Relaxed structures: Cmcm Nb2B3(010) on P63mc AlN(11-20)

5 cells of Nb2B3(010) on 2 of AlN(11-20), with [201] along [1-101]; the film is strained by +4.2% and −0.6% in the plane and −0.7% along its normal. The learned potential PET-MAD placed the film on the substrate, for up to three pairs of terminations. DFT then relaxed up to 6 Å on each side of the interface, with the rest of the substrate held and the rest of the film rigid, and the same atoms of each slab alone.

The interface (48 Al, 60 B, 48 N and 40 Nb atoms), relaxed in r2SCAN+rVV10:
196
Lattice="4.9718 5.3721 0 -4.9718 5.3721 0 0 0 50.4" pbc="T T F"
N 0.623 4.478 6.986
N -1.865 6.269 6.985
N 3.107 6.269 6.985
N 0.623 9.85 6.986
Al -0.102 0.734 7.156
Al -2.587 4.64 7.153
Al 2.385 4.64 7.153
Al -0.103 6.106 7.156
N 0.591 1.79 8.506
N -1.895 3.582 8.504
Al 0.001 3.568 8.467
N 3.077 3.582 8.504
Al -2.484 7.176 8.468
N 0.591 7.162 8.506
Al 2.488 7.176 8.468
Al 0.001 8.94 8.467
Al -0.009 0.891 10.08
Al -2.494 4.482 10.079
N 0.577 4.468 10.061
Al 2.478 4.482 10.079
N -1.909 6.277 10.061
Al -0.009 6.263 10.08
N 3.063 6.277 10.061
N 0.577 9.84 10.061
N 0.582 1.79 11.614
N -1.904 3.582 11.613
Al -0.009 3.579 11.615
N 3.068 3.582 11.613
Al -2.494 7.166 11.616
N 0.582 7.162 11.614
Al 2.477 7.166 11.616
Al -0.009 8.951 11.615
Al -0.008 0.895 13.162
Al -2.494 4.477 13.162
N 0.58 4.477 13.162
Al 2.478 4.477 13.162
N -1.906 6.267 13.162
Al -0.008 6.267 13.162
N 3.066 6.267 13.162
N 0.58 9.849 13.162
N 0.58 1.791 14.713
N -1.906 3.581 14.713
Al -0.008 3.581 14.713
N 3.066 3.581 14.713
Al -2.494 7.163 14.713
N 0.58 7.163 14.713
Al 2.478 7.163 14.713
Al -0.008 8.954 14.713
Al -0.008 0.895 16.264
Al -2.494 4.477 16.264
N 0.58 4.477 16.264
Al 2.478 4.477 16.264
N -1.906 6.267 16.264
Al -0.008 6.267 16.264
N 3.066 6.267 16.264
N 0.58 9.849 16.264
N 0.58 1.791 17.814
N -1.906 3.581 17.814
Al -0.008 3.581 17.814
N 3.066 3.581 17.814
Al -2.494 7.163 17.814
N 0.58 7.163 17.814
Al 2.478 7.163 17.814
Al -0.008 8.954 17.814
Al -0.006 0.9 19.384
Al -2.489 4.475 19.377
N 0.58 4.478 19.362
Al 2.478 4.478 19.353
N -1.901 6.263 19.357
Al -0.004 6.273 19.373
N 3.066 6.271 19.368
N 0.587 9.857 19.358
N -1.909 3.588 20.944
Al -0.024 3.577 20.9
N 3.078 3.563 20.884
Al -2.497 7.144 20.896
N 0.586 7.178 20.935
Al 2.489 7.175 20.92
Al 0.007 8.973 20.903
N 0.58 1.792 20.96
N 0.585 4.515 22.408
Al 2.472 4.503 22.384
N -1.89 6.226 22.434
N 3.086 6.247 22.436
Al -0.01 6.283 22.488
N 0.611 9.874 22.455
Al 0.019 0.926 22.583
Al -2.473 4.408 22.584
N 3.055 3.666 23.898
Al -2.388 7.26 23.87
Al -0.095 8.958 23.891
Al 0.084 3.676 23.975
Al 2.41 6.96 24.025
N -1.894 3.348 24.073
N 0.533 7.148 24.116
N 0.679 1.876 24.153
Nb -0.878 2.381 26.006
Nb 3.044 4.505 25.98
Nb 0.019 5.774 25.992
Nb 1.221 8.766 26.092
Nb -3.077 6.734 26.227
B 1.052 3.583 26.816
B 2.088 6.652 26.817
B -0.945 7.826 26.842
B 0.023 0.185 26.853
B -1.913 4.615 26.877
B 2.545 2.985 27.73
B -0.434 4.055 27.714
B 3.548 6.151 27.714
B 0.569 7.229 27.715
B -3.423 5.088 27.758
Nb 1.557 5.11 28.641
Nb 0.556 1.908 28.678
Nb -2.421 2.955 28.657
Nb -1.422 6.169 28.672
Nb -0.434 9.394 28.654
B 2.549 2.975 29.545
B -0.429 4.038 29.537
B -3.419 5.102 29.549
B 3.546 6.169 29.536
B 0.566 7.247 29.535
B 0.063 0.28 30.436
B 1.06 3.507 30.44
B -1.921 4.56 30.441
B 2.053 6.713 30.434
B -0.928 7.794 30.44
Nb -0.93 2.422 31.32
Nb 3.048 4.571 31.32
Nb 0.065 5.645 31.32
Nb -2.918 6.72 31.32
Nb 1.059 8.869 31.32
B 0.064 0.273 32.226
B 1.059 3.497 32.226
B -1.924 4.571 32.226
B 2.053 6.72 32.226
B -0.93 7.794 32.226
B 2.55 2.959 33.189
B -0.433 4.034 33.189
B -3.416 5.108 33.189
B 3.544 6.182 33.189
B 0.561 7.257 33.189
Nb 0.561 1.885 33.902
Nb -2.422 2.959 33.902
Nb 1.556 5.108 33.902
Nb -1.427 6.183 33.902
Nb -0.433 9.406 33.902
Nb 2.55 2.959 35.744
Nb -0.433 4.034 35.744
Nb -3.416 5.108 35.744
Nb 3.544 6.183 35.744
Nb 0.561 7.257 35.744
B 0.562 1.884 36.456
B -2.421 2.958 36.456
B 1.556 5.107 36.456
B -1.427 6.181 36.456
B -0.433 9.405 36.456
B -0.929 2.422 37.42
B 3.048 4.571 37.42
B 0.065 5.646 37.42
B -2.918 6.72 37.42
B 1.059 8.869 37.42
Nb 0.065 0.274 38.325
Nb 1.059 3.497 38.325
Nb -1.924 4.571 38.325
Nb 2.053 6.72 38.325
Nb -0.93 7.794 38.325
B -0.93 2.421 39.194
B 3.047 4.57 39.194
B 0.064 5.644 39.194
B -2.919 6.719 39.194
B 1.058 8.867 39.194
B 0.561 1.883 40.081
B -2.422 2.958 40.081
B 1.555 5.106 40.081
B -1.428 6.181 40.081
B -0.434 9.404 40.081
Nb 2.55 2.958 40.961
Nb -0.432 4.032 40.961
Nb -3.416 5.106 40.961
Nb 3.545 6.181 40.961
Nb 0.562 7.255 40.961
B 0.562 1.882 41.867
B -2.421 2.956 41.867
B 1.557 5.105 41.867
B -1.426 6.18 41.867
B -0.432 9.403 41.867
B -0.928 2.417 42.801
B 3.049 4.566 42.801
B 0.066 5.64 42.801
B -2.917 6.714 42.801
B 1.06 8.863 42.801
Nb 0.067 0.27 43.481
Nb 1.061 3.493 43.481
Nb -1.922 4.567 43.481
Nb 2.055 6.716 43.481
Nb -0.928 7.791 43.481

The strained slab of Cmcm Nb2B3(010) alone (60 B and 40 Nb atoms), relaxed in r2SCAN+rVV10:
100
Lattice="4.9718 5.3721 0 -4.9718 5.3721 0 0 0 30.72" pbc="T T F"
Nb -0.904 2.444 6.679
Nb 3.073 4.593 6.679
Nb 0.09 5.668 6.679
Nb -2.893 6.742 6.679
Nb 1.084 8.891 6.679
B 0.09 0.295 7.355
B 1.084 3.519 7.355
B -1.899 4.593 7.355
B 2.079 6.742 7.355
B -0.905 7.816 7.355
B 2.576 2.982 8.255
B -0.407 4.056 8.255
B -3.39 5.13 8.255
B 3.57 6.205 8.255
B 0.587 7.279 8.255
Nb 0.587 1.907 9.188
Nb -2.396 2.981 9.188
Nb 1.581 5.13 9.188
Nb -1.402 6.205 9.188
Nb -0.408 9.428 9.188
B 2.576 2.982 10.084
B -0.407 4.056 10.084
B -3.39 5.13 10.084
B 3.57 6.205 10.084
B 0.587 7.279 10.084
B 0.09 0.295 10.973
B 1.084 3.519 10.973
B -1.899 4.593 10.973
B 2.079 6.742 10.973
B -0.905 7.816 10.973
Nb -0.905 2.444 11.858
Nb 3.073 4.593 11.858
Nb 0.09 5.668 11.858
Nb -2.893 6.742 11.858
Nb 1.084 8.891 11.858
B 0.09 0.295 12.764
B 1.084 3.519 12.764
B -1.899 4.593 12.764
B 2.078 6.742 12.764
B -0.905 7.816 12.764
B 2.575 2.981 13.727
B -0.408 4.056 13.727
B -3.391 5.13 13.727
B 3.569 6.204 13.727
B 0.586 7.279 13.727
Nb 0.587 1.907 14.44
Nb -2.397 2.982 14.44
Nb 1.581 5.13 14.44
Nb -1.402 6.205 14.44
Nb -0.408 9.428 14.44
Nb 2.575 2.981 16.282
Nb -0.408 4.056 16.282
Nb -3.391 5.13 16.282
Nb 3.569 6.205 16.282
Nb 0.586 7.279 16.282
B 0.587 1.906 16.994
B -2.396 2.98 16.994
B 1.581 5.129 16.994
B -1.402 6.203 16.994
B -0.407 9.427 16.994
B -0.904 2.444 17.958
B 3.073 4.593 17.958
B 0.09 5.668 17.958
B -2.893 6.742 17.958
B 1.085 8.891 17.958
Nb 0.09 0.296 18.863
Nb 1.084 3.519 18.863
Nb -1.899 4.593 18.863
Nb 2.079 6.742 18.863
Nb -0.904 7.817 18.863
B -0.905 2.443 19.732
B 3.072 4.592 19.732
B 0.089 5.666 19.732
B -2.894 6.741 19.732
B 1.084 8.889 19.732
B 0.586 1.905 20.619
B -2.397 2.98 20.619
B 1.58 5.129 20.619
B -1.403 6.203 20.619
B -0.408 9.426 20.619
Nb 2.576 2.98 21.499
Nb -0.407 4.054 21.499
Nb -3.39 5.128 21.499
Nb 3.57 6.203 21.499
Nb 0.587 7.277 21.499
B 0.588 1.904 22.405
B -2.396 2.978 22.405
B 1.582 5.127 22.405
B -1.401 6.202 22.405
B -0.407 9.425 22.405
B -0.903 2.439 23.339
B 3.074 4.588 23.339
B 0.091 5.662 23.339
B -2.892 6.736 23.339
B 1.085 8.885 23.339
Nb 0.092 0.292 24.019
Nb 1.086 3.515 24.019
Nb -1.897 4.589 24.019
Nb 2.081 6.738 24.019
Nb -0.902 7.813 24.019
